Relaxed surfaces of CSe2 (I-42d)

Miller indices refer to the conventional cell with roughly a = 5.2 Å, c = 8.0 Å. A slab's termination, or an adsorbate's site, needn't be the most stable one. Unless it was free, the lattice is the bulk crystal's, which may come from another functional.

A (112) slab (20 C and 40 Se atoms), relaxed in r2SCAN+rVV10 with the first 24 atoms held:
60
Lattice="5.4806 0 0 0 15.1192 0 0 0 27.5853" pbc="T T F"
Se 2.538 2.058 12.424
Se 5.279 7.391 12.424
Se 2.538 9.618 12.424
Se 5.279 14.951 12.424
Se 5.047 3.948 12.668
Se 2.307 5.502 12.668
Se 5.047 11.508 12.668
Se 2.307 13.061 12.668
C 3.141 3.78 13.23
C 0.401 5.67 13.23
C 3.141 11.339 13.23
C 0.401 13.229 13.23
Se 2.672 3.612 15.161
Se 5.412 5.838 15.161
Se 2.672 11.171 15.161
Se 5.412 13.397 15.161
Se 2.44 0.168 15.405
Se 5.18 1.722 15.405
Se 2.44 7.728 15.405
Se 5.18 9.281 15.405
C 0.534 0 15.967
C 3.274 1.89 15.967
C 0.534 7.56 15.967
C 3.274 9.449 15.967
Se 0.24 0.062 6.803
Se 2.978 1.835 6.801
Se 3.747 4.849 6.848
Se 5.421 7.414 6.836
Se 2.679 9.6 6.834
Se 1.01 12.167 6.851
C 3.119 3.305 7.796
C 0.382 13.711 7.798
C 4.794 6.103 7.857
C 2.052 10.909 7.859
Se 2.546 3.577 9.588
Se 5.289 13.443 9.59
Se 5.017 5.839 9.707
Se 2.278 11.172 9.709
Se 2.227 0.179 9.943
Se 4.967 1.722 9.939
Se 2.066 7.747 9.86
Se 4.806 9.262 9.862
C 0.298 0.013 10.511
C 3.04 1.892 10.513
C 0.178 7.573 10.472
C 2.917 9.436 10.471
Se 5.357 11.486 17.697
Se 2.845 9.663 17.933
Se 0.091 14.861 17.927
Se 2.938 2.278 17.958
Se 0.204 7.168 17.965
Se 2.596 13.106 18.162
Se 0.041 3.81 18.337
C 3.658 3.992 18.25
C 0.916 5.455 18.256
Se 2.783 5.631 18.359
C 3.601 11.423 18.563
C 0.663 13.005 18.595
Se 4.061 11.22 20.491
Se 5.48 13.11 20.48

A (102) slab (14 C and 28 Se atoms), relaxed in r2SCAN+rVV10:
42
Lattice="5.3454 0 0 0 13.3153 0 0 0 23.743" pbc="T T F"
Se 3.722 9.217 5.309
Se 2.443 6.529 6.056
C 3.397 8.091 6.634
Se 0.522 0.815 6.995
Se 0.747 4.101 6.986
C 2.127 5.175 7.365
Se 0.795 10.392 7.38
Se 3.717 8.326 8.486
C 5.214 0.621 8.641
C 5.196 9.504 8.588
Se 3.46 1.331 8.666
Se 3.399 4.982 8.745
Se 0.811 13.163 10.134
C 2.308 1.166 10.335
Se 0.751 9.588 10.269
Se 1.224 2.837 10.397
C 2.342 4.457 10.36
Se 1 5.954 10.41
Se 3.68 4.242 11.824
Se 3.451 0.701 11.871
C 5.03 5.722 11.88
Se 3.926 7.359 11.871
C 5.03 8.996 11.863
Se 3.68 10.476 11.919
Se 1 8.765 13.333
Se 1.224 11.881 13.346
C 2.308 0.237 13.408
C 2.342 10.261 13.383
Se 0.751 5.13 13.474
Se 0.811 1.555 13.609
Se 3.399 9.736 14.998
Se 3.46 0.072 15.077
C 5.214 0.782 15.102
C 5.196 5.214 15.155
Se 3.717 6.392 15.257
Se 0.795 4.326 16.363
C 2.127 9.543 16.377
Se 0.522 0.588 16.748
Se 0.747 10.617 16.757
C 3.397 6.627 17.109
Se 2.443 8.189 17.687
Se 3.722 5.501 18.434
